Relaxed structures: TiMnGaC

One point defect at a time was put into TiMnGaC: C vacancy; Ti vacancy; Mn vacancy. The perfect cell has 32 atoms. Its lattice was held, and the atoms relaxed.

A neutral C vacancy in TiMnGaC (P-6m2), 32-atom cell, spin-polarized, relaxed in r2SCAN:
{"group": "P3m1", "cell": {"a": 5.984, "c": 12.732}, "sites": [["C", "1b", "1/3", "2/3", 0.7658], ["C", "3d", 0.3338, 0.1669, 0.7659], ["C", "3d", 0.3368, 0.1684, 0.2359], ["Ga", "1a", 0, 0, 0.9971], ["Ga", "1c", "2/3", "1/3", 0.5009], ["Ga", "3d", 0.1659, 0.3319, 0.5005], ["Ga", "3d", 0.5008, 0.0016, 0.0003], ["Mn", "1c", "2/3", "1/3", 0.1629], ["Mn", "1c", "2/3", "1/3", 0.8407], ["Mn", "3d", 0.1644, 0.3287, 0.1551], ["Mn", "3d", 0.1665, 0.333, 0.8409], ["Ti", "1a", 0, 0, 0.3289], ["Ti", "1a", 0, 0, 0.6708], ["Ti", "3d", 0.0001, 0.5001, 0.67], ["Ti", "3d", 0.5009, 0.0018, 0.3323]]}

A neutral C vacancy in TiMnGaC (P-6m2), 32-atom cell, spin-polarized, relaxed in PBEsol:
{"group": "P3m1", "cell": {"a": 5.894, "c": 12.569}, "sites": [["C", "1a", 0, 0, 0.77], ["C", "3d", 0.0002, 0.5001, 0.7705], ["C", "3d", 0.5011, 0.0022, 0.23], ["Ga", "1b", "1/3", "2/3", 0.4981], ["Ga", "1c", "2/3", "1/3", 0.0031], ["Ga", "3d", 0.1647, 0.3294, 0.0018], ["Ga", "3d", 0.332, 0.166, 0.4995], ["Mn", "1b", "1/3", "2/3", 0.1588], ["Mn", "1b", "1/3", "2/3", 0.8417], ["Mn", "3d", 0.3327, 0.1663, 0.8419], ["Mn", "3d", 0.3383, 0.1692, 0.1574], ["Ti", "1c", "2/3", "1/3", 0.3261], ["Ti", "1c", "2/3", "1/3", 0.6746], ["Ti", "3d", 0.1663, 0.3327, 0.324], ["Ti", "3d", 0.1669, 0.3338, 0.674]]}

A neutral Ti vacancy in TiMnGaC (P-6m2), 32-atom cell, spin-polarized, relaxed in r2SCAN:
{"group": "P3m1", "cell": {"a": 5.984, "c": 12.732}, "sites": [["C", "1c", "2/3", "1/3", 0.2344], ["C", "1c", "2/3", "1/3", 0.7654], ["C", "3d", 0.1651, 0.3302, 0.2352], ["C", "3d", 0.1661, 0.3322, 0.7656], ["Ga", "1a", 0, 0, 0.4994], ["Ga", "1b", "1/3", "2/3", 0.0013], ["Ga", "3d", 0.0112, 0.5056, 0.4974], ["Ga", "3d", 0.3397, 0.1699, 0.0008], ["Mn", "1a", 0, 0, 0.1522], ["Mn", "1a", 0, 0, 0.8421], ["Mn", "3d", 0.0002, 0.5001, 0.8414], ["Mn", "3d", 0.0123, 0.5061, 0.1634], ["Ti", "1b", "1/3", "2/3", 0.6707], ["Ti", "3d", 0.3324, 0.1662, 0.3288], ["Ti", "3d", 0.3334, 0.1667, 0.6702]]}

A neutral Ti vacancy in TiMnGaC (P-6m2), 32-atom cell, spin-polarized, relaxed in PBEsol:
{"group": "P3m1", "cell": {"a": 5.894, "c": 12.569}, "sites": [["C", "1c", "2/3", "1/3", 0.2302], ["C", "1c", "2/3", "1/3", 0.7699], ["C", "3d", 0.1664, 0.3327, 0.7702], ["C", "3d", 0.1679, 0.3358, 0.2324], ["Ga", "1a", 0, 0, 0.4989], ["Ga", "1b", "1/3", "2/3", 0.9999], ["Ga", "3d", 0.0043, 0.5022, 0.4975], ["Ga", "3d", 0.336, 0.168, 0], ["Mn", "1a", 0, 0, 0.152], ["Mn", "1a", 0, 0, 0.842], ["Mn", "3d", 0.0116, 0.5058, 0.1615], ["Mn", "3d", 0.5006, 0.0012, 0.8418], ["Ti", "1b", "1/3", "2/3", 0.6752], ["Ti", "3d", 0.332, 0.166, 0.3246], ["Ti", "3d", 0.3331, 0.1665, 0.674]]}

A neutral Mn vacancy in TiMnGaC (P-6m2), 32-atom cell, spin-polarized, relaxed in r2SCAN:
{"group": "P3m1", "cell": {"a": 5.984, "c": 12.732}, "sites": [["C", "1c", "2/3", "1/3", 0.2268], ["C", "1c", "2/3", "1/3", 0.7653], ["C", "3d", 0.1665, 0.333, 0.766], ["C", "3d", 0.1748, 0.3495, 0.2371], ["Ga", "1a", 0, 0, 0.4976], ["Ga", "1b", "1/3", "2/3", 0.0033], ["Ga", "3d", 0.3183, 0.1591, 0.0061], ["Ga", "3d", 0.5049, 0.0098, 0.4986], ["Mn", "1a", 0, 0, 0.8412], ["Mn", "3d", 0, 0.5, 0.8427], ["Mn", "3d", 0.0046, 0.5023, 0.1594], ["Ti", "1b", "1/3", "2/3", 0.3333], ["Ti", "1b", "1/3", "2/3", 0.6684], ["Ti", "3d", 0.3253, 0.1626, 0.321], ["Ti", "3d", 0.3334, 0.1667, 0.671]]}

A neutral Mn vacancy in TiMnGaC (P-6m2), 32-atom cell, spin-polarized, relaxed in PBEsol:
{"group": "P3m1", "cell": {"a": 5.894, "c": 12.569}, "sites": [["C", "1c", "2/3", "1/3", 0.2261], ["C", "1c", "2/3", "1/3", 0.7704], ["C", "3d", 0.1666, 0.3332, 0.7704], ["C", "3d", 0.1717, 0.3434, 0.2307], ["Ga", "1a", 0, 0, 0.4979], ["Ga", "1b", "1/3", "2/3", 0.0015], ["Ga", "3d", 0.3314, 0.1657, 0.0028], ["Ga", "3d", 0.5029, 0.0057, 0.4993], ["Mn", "1a", 0, 0, 0.8463], ["Mn", "3d", 0.0019, 0.5009, 0.8411], ["Mn", "3d", 0.0063, 0.5031, 0.1595], ["Ti", "1b", "1/3", "2/3", 0.3314], ["Ti", "1b", "1/3", "2/3", 0.6718], ["Ti", "3d", 0.3265, 0.1633, 0.3201], ["Ti", "3d", 0.3328, 0.1664, 0.675]]}
